Relaxed structures: Cu3Hf on amorphous SiO2

The learned potential PET-MAD made the oxide and the electrode by melting and quenching. DFT then relaxed the atoms toward forces of 0.1 eV/Å.

A periodic stack of oxide and electrode (Cu63Hf21O68Si34), relaxed in r2SCAN:
186
Lattice="10.5 0 0 0 10.5 0 0 0 24.7433" pbc="T T T"
Si 6.841 10.372 0.007
Si 6.722 5.152 0.251
Si 3.912 6.235 0.318
O 9.101 2.929 0.468
O 3.028 4.915 0.684
O 5.431 5.949 0.741
O 0.654 5.849 0.915
Si 0.401 7.448 0.885
O 5.51 10.021 0.857
Si 4.21 0.517 0.985
O 9.285 7.614 1.004
O 8.04 10.45 1.066
O 3.462 7.513 1.168
O 1.004 3.219 1.388
O 7.868 5.332 1.38
Si 1.643 4.725 1.515
O 2.965 10.122 1.49
Si 9.99 2.727 1.81
O 4.481 1.753 2.004
Si 8.496 6.657 2.065
O 1.191 8.264 2.057
Si 2.773 8.635 2.084
O 9.813 1.201 2.39
Si 8.397 0.372 2.599
O 7.252 7.405 2.771
O 9.435 3.748 2.929
O 1.831 5.025 3.093
O 9.642 6.44 3.191
O 7.311 1.343 3.261
O 3.494 8.634 3.525
Si 4.552 2.213 3.591
O 8.335 9.583 3.599
O 3.223 3.05 3.936
O 5.856 3.116 4.078
Si 7.451 8.3 4.111
Si 2.045 4.032 4.37
Si 9.661 3.659 4.534
O 4.628 0.928 4.551
Si 7.027 2.064 4.743
O 0.7 3.165 4.699
O 5.921 8.417 4.703
Si 9.719 6.578 4.808
Si 4.287 8.425 4.898
O 8.537 2.667 5.089
O 8.448 7.549 5.178
O 9.44 5.06 5.325
O 0.69 7.026 5.323
O 2.319 4.959 5.649
O 3.479 7.226 5.679
O 4.033 9.534 6.07
Si 2.03 6.48 6.21
Hf 5.037 0.791 6.529
Cu 5.621 3.592 6.679
Cu 1.618 0.558 7.241
Cu 7.458 1.722 7.168
Cu 9.55 0.171 7.386
Cu 7.228 9.928 7.441
Cu 3.372 2.524 7.691
Cu 0.489 8.591 7.835
Hf 3.139 8.696 7.752
Cu 8.033 3.963 7.851
Cu 0.056 2.351 8.008
Cu 6.498 7.797 8.019
Cu 6.208 5.478 8.31
Cu 3.91 4.796 8.39
Cu 1.863 6.528 8.529
Cu 1.647 4.039 8.649
Cu 8.673 6.296 8.603
Cu 8.791 8.673 8.873
Hf 5.76 2.76 9.049
Cu 3.375 0.55 9.064
Cu 5.254 9.445 9.232
Hf 0.522 0.148 9.509
Cu 4.4 7.001 9.453
Cu 8.806 2.424 9.623
Hf 7.479 0.181 9.926
Cu 10.282 4.94 9.89
Cu 7.753 4.637 10.146
Cu 3.331 2.863 10.234
Cu 0.69 2.721 10.5
Hf 6.926 7.167 10.461
Hf 0.166 7.5 10.489
Cu 5.221 4.824 10.576
Hf 2.61 5.339 10.861
Hf 3.165 9.035 10.946
Cu 4.9 0.852 11.024
Cu 2.241 1.064 11.402
Cu 6.893 2.555 11.368
Cu 8.657 8.995 11.61
Cu 9.395 0.93 11.711
Cu 5.722 9.062 11.683
Cu 0.56 9.65 11.898
Hf 9.195 3.609 12.114
Cu 8.903 6.347 12.057
Cu 4.701 6.648 12.23
Cu 6.735 5.125 12.414
Cu 0.6 5.309 12.474
Cu 1.908 3.257 12.634
Cu 2.114 7.31 12.583
Hf 4.624 3.123 12.719
Hf 6.714 0.518 13.09
Cu 3.595 0.49 13.25
Cu 7.161 7.759 13.272
Cu 0.966 1.176 13.601
Cu 7.16 3.188 13.85
Cu 1.753 9.323 13.767
Cu 9.168 1.843 14.068
Hf 4.453 8.536 14.073
Cu 8.541 5.283 14.19
Hf 2.967 5.432 14.221
Hf 9.334 9.73 14.252
Hf 0.128 6.956 14.383
Cu 2.985 2.528 14.813
Hf 5.971 5.81 14.911
Hf 0.388 3.762 15.034
Cu 4.994 0.678 15.195
Cu 6.701 9.303 15.311
Cu 5.364 3.181 15.405
Cu 8.271 7.472 15.55
Cu 2.32 7.82 15.507
Hf 2.324 0.128 15.84
Hf 7.479 1.409 15.945
Cu 10.299 1.093 16.132
Cu 7.692 4.018 16.107
Cu 3.505 4.289 16.486
Cu 9.528 5.599 16.464
Cu 4.126 6.745 16.541
Cu 0.274 8.61 16.515
Cu 4.55 9.204 16.639
Cu 8.68 9.666 16.778
Cu 1.639 2.68 17.048
Cu 4.082 1.842 17.062
Hf 1.533 5.884 17.217
Cu 9.715 3.252 17.261
Cu 2.45 8.578 17.736
O 7.638 10.116 18.964
O 9.517 1.464 19.219
O 1.99 1.744 19.368
O 6.781 7.295 19.393
O 4.583 2.48 19.616
O 1.54 5.786 19.625
O 7.118 2.3 19.67
Si 8.074 1.004 19.826
Si 0.427 1.873 19.907
Si 7.168 8.794 19.87
O 5.965 4.75 20.046
Si 5.897 3.146 20.332
Si 3.22 2.119 20.406
O 0.249 3.438 20.419
Si 6.6 6.148 20.598
Si 1.452 4.46 20.747
O 2.757 3.559 21.034
Si 1.735 6.84 20.984
O 3.255 7.326 21.009
O 8.344 8.618 21.027
O 6.156 9.514 20.972
O 0.503 0.818 21.113
O 8.045 5.706 21.221
O 8.086 0.643 21.425
O 3.526 0.995 21.522
O 0.807 8.066 21.452
O 5.675 6.92 21.705
O 5.73 2.911 21.947
O 1.387 5.552 21.952
Si 7.509 9.7 21.961
Si 4.281 7.567 22.257
Si 0.417 0.557 22.678
Si 8.645 5.791 22.736
O 4.112 9.136 22.731
O 8.099 2.878 22.792
Si 3.396 0.105 22.882
O 9.342 7.199 22.949
Si 0.005 8.268 22.872
O 9.914 9.797 22.953
O 9.729 4.649 23.199
O 1.817 10.448 23.169
O 0.058 1.988 23.335
Si 6.591 2.684 23.309
O 3.835 6.621 23.492
O 7.222 9.373 23.508
Si 9.436 3.115 23.645
O 7.332 5.792 23.656
O 6.521 1.217 23.93
O 3.907 0.948 24.178
O 0.913 8.015 24.19
O 6.246 3.666 24.549

A periodic stack of oxide and electrode (Cu63Hf21O68Si34), relaxed in r2SCAN:
186
Lattice="10.5 0 0 0 10.5 0 0 0 26.7431" pbc="T T T"
O 3.764 2.196 0.007
Si 6.706 8.401 0.01
O 1.625 6.783 0.154
O 6.171 6.926 0.399
O 4.687 4.692 0.604
Si 2.724 7.808 0.749
Si 4.516 3.148 1.056
O 8.661 3.315 1.215
O 6.013 2.565 1.259
Si 10.021 4.211 1.284
Si 5.169 6.067 1.319
O 6.601 9.413 1.271
O 0.86 3.363 1.623
O 3.849 6.972 1.567
O 2.069 8.882 1.76
Si 7.447 2.588 2.014
O 1.765 1.009 2.2
O 7.897 1.053 2.238
O 3.49 3.082 2.323
O 9.784 5.313 2.449
Si 1.946 2.582 2.525
Si 7.226 10.12 2.574
O 6 5.662 2.657
Si 1.767 10.025 2.842
O 8.332 9.107 3.157
O 7.152 3.357 3.418
O 0.346 9.706 3.519
O 6.093 10.395 3.706
Si 6.678 4.838 3.88
Si 9.598 5.758 3.99
O 2.886 10.064 4.011
O 1.645 2.901 4.087
O 9.972 7.31 4.145
Si 9.615 8.863 4.099
O 8.036 5.554 4.425
O 4.059 6.972 4.583
O 0.189 4.973 4.897
O 5.503 4.715 5.013
O 9.808 1.399 5.159
Si 1.415 3.996 5.259
Si 5.932 10.362 5.317
Si 4.205 5.576 5.458
O 2.828 4.745 5.551
O 9.251 9.374 5.606
Si 3.06 10.367 5.584
O 4.526 0.6 5.73
O 5.76 8.791 5.747
Si 4.416 7.901 5.91
O 7.263 0.554 5.989
Si 8.865 0.373 6.057
O 1.778 0.638 6.185
Si 0.468 1.569 6.333
O 3.181 8.892 6.296
O 0.931 3.094 6.539
O 4.547 6.512 6.819
O 9.811 0.874 7.41
Cu 4.819 1.766 8.606
Cu 2.721 8.665 8.774
Cu 4.842 7.185 8.853
Cu 6.948 5.52 9.04
Cu 4.937 9.765 9.079
Cu 9.068 3.979 9.183
Cu 9.336 6.307 9.269
Cu 9.689 8.606 9.407
Cu 6.832 0.582 9.492
Cu 2.845 0.47 9.62
Hf 9.431 0.803 9.594
Cu 2.895 3.033 9.602
Cu 1.18 7.161 9.707
Cu 5.094 4.08 9.783
Cu 3.209 5.727 9.908
Hf 7.051 8.159 9.945
Cu 7.162 2.908 10.139
Hf 0.845 4.71 10.619
Cu 1.129 1.813 10.664
Hf 4.717 1.668 11.134
Cu 5.33 6.076 11.086
Hf 3.905 8.415 11.084
Hf 1.008 9.462 11.096
Cu 9.521 2.944 11.355
Hf 7.936 5.335 11.376
Cu 8.83 9.317 11.619
Cu 6.261 10.078 11.641
Cu 3.412 4.123 11.741
Cu 10.248 7.041 11.68
Cu 7.888 1.238 11.757
Cu 5.854 3.767 12.226
Cu 2.409 6.38 12.162
Cu 2.614 0.56 12.309
Cu 10.231 0.845 12.549
Cu 6.289 7.919 12.452
Cu 9.828 4.798 13.015
Hf 1.332 3.064 13.128
Cu 8.493 7.305 13.308
Cu 8.089 3.135 13.389
Cu 2.322 8.637 13.42
Cu 6.234 1.599 13.508
Cu 6.169 5.841 13.462
Cu 10.381 9.074 13.656
Hf 4.643 10.045 13.743
Cu 3.869 2.301 13.791
Cu 4.182 7.175 13.842
Hf 7.972 10.072 14.008
Cu 3.467 4.77 14.14
Hf 0.644 6.592 14.191
Cu 5.845 3.788 14.593
Hf 1.663 0.388 14.749
Cu 9.81 2.014 14.747
Cu 6.457 7.968 14.901
Hf 8.097 5.303 15.177
Cu 0.251 4.302 15.341
Cu 9.068 7.963 15.632
Cu 2.278 2.912 15.699
Cu 5.252 5.956 15.854
Cu 1.085 8.416 15.889
Cu 6.028 10.194 15.947
Hf 7.316 2.045 16.008
Cu 9.847 10.322 15.989
Cu 3.997 0.977 16.065
Hf 3.797 8.55 16.207
Hf 2.501 5.712 16.473
Cu 0.499 1.729 16.918
Hf 4.606 3.522 16.901
Cu 9.27 3.443 16.997
Cu 7.193 7.09 17.096
Cu 7.905 9.561 17.213
Cu 1.807 10.277 17.354
Hf 9.994 6.216 17.455
Cu 1.017 3.902 17.684
Cu 10.199 8.861 17.879
Cu 8.789 1.191 17.953
Hf 7.235 4.632 18.137
Cu 1.948 7.758 18.114
Cu 5.87 8.775 18.093
Cu 2.962 1.843 18.164
Hf 5.709 0.968 18.313
Hf 4.6 6.485 18.37
Cu 3.711 9.561 18.639
Cu 2.93 4.409 18.829
O 8.79 5.627 19.17
Cu 5.037 3.458 19.381
Si 10.419 8.463 20.087
O 0.241 1.656 20.601
Si 9.389 5.73 20.692
O 1.106 9.515 20.726
O 10.47 6.925 20.774
O 10.162 4.33 20.935
O 9.055 8.977 20.909
Si 0.859 0.412 21.499
Si 10.018 2.832 21.478
O 8.457 2.451 21.558
O 8.137 5.884 21.73
O 5.876 2.191 22.055
O 7.551 0.038 22.305
O 2.115 1.144 22.265
Si 7.386 1.614 22.413
O 2.972 6.439 22.369
Si 8.909 9.649 22.353
O 5.778 6.928 22.506
O 10.209 0.085 22.628
O 2.664 3.824 22.804
Si 7.033 5.951 22.904
O 0.232 2.838 22.951
Si 1.796 2.48 23.164
O 6.327 4.542 23.199
Si 4.306 6.991 23.186
Si 5.956 3.027 23.494
Si 2.729 5.271 23.535
O 8.769 8.664 23.602
O 4.045 8.484 23.726
O 7.301 2.194 23.961
O 4.094 5.799 24.33
O 7.731 6.422 24.291
O 4.702 2.836 24.453
O 1.523 5.336 24.611
O 2.17 2.127 24.698
Si 8.73 7.599 24.788
O 4.045 0.306 24.915
O 10.216 7.077 25.081
Si 4.305 9.244 25.122
Si 3.676 1.832 25.198
O 5.84 9.021 25.549
Si 0.684 6.028 25.813
O 8.206 8.243 26.185
O 3.355 8.646 26.273
O 10.288 4.935 26.611

A periodic stack of oxide and electrode (Cu63Hf21O68Si34), relaxed in r2SCAN:
186
Lattice="10.5 0 0 0 10.5 0 0 0 27.7172" pbc="T T T"
O 5.352 0.752 0.094
O 8.444 7.717 0.504
Si 9.862 6.934 0.732
Si 6.992 8.188 1.035
O 3.293 10.042 1.111
O 0.217 8.026 1.52
Si 5.964 0.604 1.579
O 10.073 5.565 1.636
O 6.808 9.72 1.66
O 6.577 2.036 2.148
O 6.74 7.039 2.119
O 2.174 5.342 2.343
O 1.153 10.206 2.329
O 4.314 3.657 2.475
Si 2.759 0.005 2.604
O 4.659 0.871 2.662
Si 0.617 4.984 2.761
Si 0.186 9.031 2.755
Si 5.211 2.427 3.027
O 0.553 3.371 2.961
Si 3.546 4.961 3.13
O 4.618 6.162 3.249
O 9.229 9.625 3.245
O 2.359 1.469 3.296
Si 6.136 6.65 3.527
O 3.286 9.378 3.687
Si 1.002 2.139 3.933
O 0.772 8.265 4.051
O 0.234 5.595 4.219
O 10.126 1.331 4.277
O 7.022 5.523 4.309
O 6.274 7.997 4.431
Si 9.163 0.053 4.602
O 5.43 2.686 4.586
O 3.084 4.671 4.642
O 7.608 0.411 5.026
Si 3.588 9.337 5.278
O 4.733 0.015 5.427
O 1.594 2.607 5.385
Si 0.679 8.674 5.611
Si 0.069 5.725 5.82
O 9.922 9.704 5.79
Si 2.47 3.862 5.886
Si 7.384 5.39 5.905
Si 6.264 0.253 6
O 4.321 8.047 6.014
Si 5.96 7.993 6.027
O 2.112 9.372 6.011
O 9 5.311 6.143
Si 5.424 2.984 6.192
O 0.334 7.255 6.343
O 6.541 4.126 6.463
O 1.275 4.827 6.544
O 6.711 6.699 6.64
O 3.877 3.392 6.662
O 6.043 1.622 6.849
O 6.532 9.329 6.775
Cu 0.554 4.999 8.916
Cu 4.47 4.564 9.024
Cu 0.221 7.471 9.08
Cu 2.863 6.412 9.489
Cu 8.022 7.94 9.495
Cu 8.993 3.664 9.563
Cu 9.633 9.854 9.577
Cu 6.643 5.791 9.658
Cu 0.001 1.631 9.827
Cu 6.445 3.328 9.941
Hf 5.167 8.102 9.864
Cu 2.33 3.909 10.058
Cu 9.131 5.935 10.21
Hf 1.666 9.285 10.442
Cu 3.902 0.17 10.565
Cu 4.273 2.634 10.724
Cu 6.077 1.021 11.064
Cu 2.018 1.669 11.22
Cu 8.289 2.005 11.21
Cu 7.63 9.721 11.181
Hf 1.069 5.963 11.284
Cu 9.77 8.135 11.288
Cu 0.061 3.388 11.515
Cu 7.795 4.486 11.536
Hf 4.693 5.25 11.465
Cu 3.302 7.745 11.668
Hf 7.187 7.142 11.942
Hf 10.193 0.416 12.126
Cu 6.155 2.953 12.487
Cu 2.627 3.752 12.473
Hf 5.104 9.459 12.499
Cu 9.406 5.947 12.845
Cu 2.421 10.351 12.814
Cu 4.032 1.754 12.985
Cu 2.732 6.145 13.236
Cu 8.638 8.851 13.366
Hf 0.728 8.169 13.511
Hf 7.388 0.574 13.615
Cu 1.081 2.211 13.595
Hf 8.909 3.297 13.704
Cu 6.74 5.031 13.697
Cu 0.847 4.663 13.848
Cu 5.021 6.887 13.772
Cu 4.332 4.488 14.112
Cu 3.212 8.459 14.185
Cu 4.584 0.218 14.741
Cu 9.894 0.8 14.705
Cu 7.996 6.816 14.733
Cu 6.411 8.646 14.759
Cu 2.888 2.737 15.131
Hf 5.946 2.704 15.158
Cu 10.244 6.189 15.334
Hf 1.9 0.231 15.431
Hf 2.56 5.884 15.737
Cu 8.063 4.44 15.918
Hf 9.135 9.064 15.958
Cu 8.299 1.764 16.242
Cu 1.35 8.201 16.195
Cu 6.498 0.089 16.312
Hf 5.853 5.919 16.259
Hf 0.219 3.289 16.391
Hf 4.178 8.692 16.541
Cu 4.233 3.883 16.681
Cu 8.656 6.745 17.156
Cu 10.412 0.477 17.306
Cu 6.845 8.32 17.29
Hf 4.27 1.224 17.354
Cu 0.446 5.885 17.631
Cu 1.821 1.978 17.987
Cu 2.327 4.447 17.982
Cu 2.551 7.085 18.145
Hf 6.609 3.231 18.159
Cu 8.887 4.641 18.214
Cu 10.482 8.261 18.196
Cu 9.143 2.26 18.48
Hf 2.079 9.913 18.523
Cu 4.595 5.178 18.613
Cu 6.897 6.016 18.655
Cu 4.925 7.452 18.679
Cu 5.302 9.772 18.652
Hf 7.929 10.394 18.654
Cu 0.411 3.692 19.062
Cu 3.789 2.947 19.196
Cu 5.572 1.393 19.702
Si 0.759 8.089 20.349
O 8.225 9.621 20.449
O 1.359 9.726 20.694
O 7.427 7.119 21.021
O 2.017 7.308 21.085
O 9.99 7.861 21.374
Si 8.445 8.375 21.427
O 3.378 5.134 21.576
O 4.773 7.281 21.56
O 5.965 4.876 21.713
Si 6.195 6.499 21.869
Si 3.251 6.726 21.896
O 1.895 1.443 21.963
Si 1.395 10.422 22.162
O 4.113 2.806 22.35
Si 4.569 4.355 22.374
Si 2.664 2.424 22.995
O 8.082 8.728 22.988
O 0.016 10.273 23.065
O 2.245 9.575 23.308
O 1.743 3.722 23.381
O 6.557 6.691 23.439
O 3.018 6.86 23.507
O 4.591 4.827 23.94
Si 7.445 7.822 24.167
Si 0.903 9.569 24.294
O 2.919 1.648 24.387
O 0.107 5.361 24.744
Si 3.695 5.963 24.683
O 0.487 8.114 24.837
Si 1.332 4.291 24.865
O 8.603 7.102 25.046
O 6.435 8.663 25.126
Si 10.157 6.807 25.37
O 1.022 0.167 25.497
O 2.557 5.151 25.508
Si 1.932 1.517 25.667
O 4.505 6.91 25.7
O 1.091 2.926 25.762
Si 5.232 8.279 26.149
O 4.13 9.47 26.321
O 2.888 1.286 26.942
O 10.401 6.649 26.963
Si 3.884 0.119 27.445
O 5.893 8.047 27.6
